Relaxed crystal structures

Li4TeO5 (I4/m), relaxed in r2SCAN+rVV10:
{"group": "I4/m", "cell": {"a": 6.682, "c": 4.015}, "sites": [["Te", "2a", 0, 0, 0], ["O", "2b", 0, 0, 0.5], ["O", "8h", 0.2714, 0.0829, 0], ["Li", "8h", 0.187, 0.3925, 0]]}

Na4TeO5 (I4), relaxed in r2SCAN+rVV10:
{"group": "I4", "cell": {"a": 7.188, "c": 4.789}, "sites": [["Te", "2a", 0, 0, 0.025], ["O", "2a", 0, 0, 0.4165], ["O", "8c", 0.251, 0.0791, -0.0304], ["Na", "8c", 0.1983, 0.4072, -0.015]]}

K4TeO5 (I4), relaxed in r2SCAN+rVV10:
{"group": "I4", "cell": {"a": 7.909, "c": 5.535}, "sites": [["Te", "2a", 0, 0, 0.03], ["O", "2a", 0, 0, 0.3655], ["O", "8c", 0.226, 0.0773, -0.0303], ["K", "8c", 0.1979, 0.4157, -0.0065]]}

Na2Li2TeO5 (C2/m), relaxed in r2SCAN+rVV10:
{"group": "C2/m", "cell": {"a": 9.809, "b": 4.067, "c": 7.023, "beta": 127.85}, "sites": [["Na", "4i", 0.1755, 0, 0.5725], ["Li", "4i", 0.3458, 0, 0.1352], ["Te", "2a", 0, 0, 0], ["O", "2b", 0, 0.5, 0], ["O", "4i", 0.0929, 0, 0.8267], ["O", "4i", 0.2282, 0, 0.2883]]}

K3HTeO5 (P1), relaxed in r2SCAN+rVV10:
{"group": "P1", "cell": {"a": 6.263, "b": 6.154, "c": 6.476, "alpha": 55.46, "beta": 53.39, "gamma": 62.22}, "sites": [["Te", "1a", 0, 0, 0.03], ["O", "1a", 0.254, -0.0783, 0.1355], ["O", "1a", 0.3083, 0.8237, 0.7437], ["O", "1a", -0.0038, 0.3144, 0.7183], ["O", "1a", 0.7076, 0.1453, 0.2949], ["O", "1a", 0.8406, 0.7317, 0.1626], ["K", "1a", 0.7716, 0.765, 0.7775], ["K", "1a", 0.4448, 0.4993, 0.5127], ["K", "1a", 0.252, 0.3, 0.2226], ["H", "1a", 0.4446, 0.9378, 0.5851]]}

K2Na2TeO5 (C2), relaxed in r2SCAN+rVV10:
{"group": "I2", "cell": {"a": 8.31, "b": 4.982, "c": 7.666, "beta": 97.97}, "sites": [["Te", "2a", 0, 0.05, 0], ["O", "2a", 0, 0.4253, 0], ["O", "4c", 0.0804, -0.0105, 0.2439], ["O", "4c", 0.2144, -0.0117, -0.0506], ["Na", "4c", 0.3615, 0.017, 0.2263], ["K", "4c", 0.1934, -0.0021, -0.4041]]}
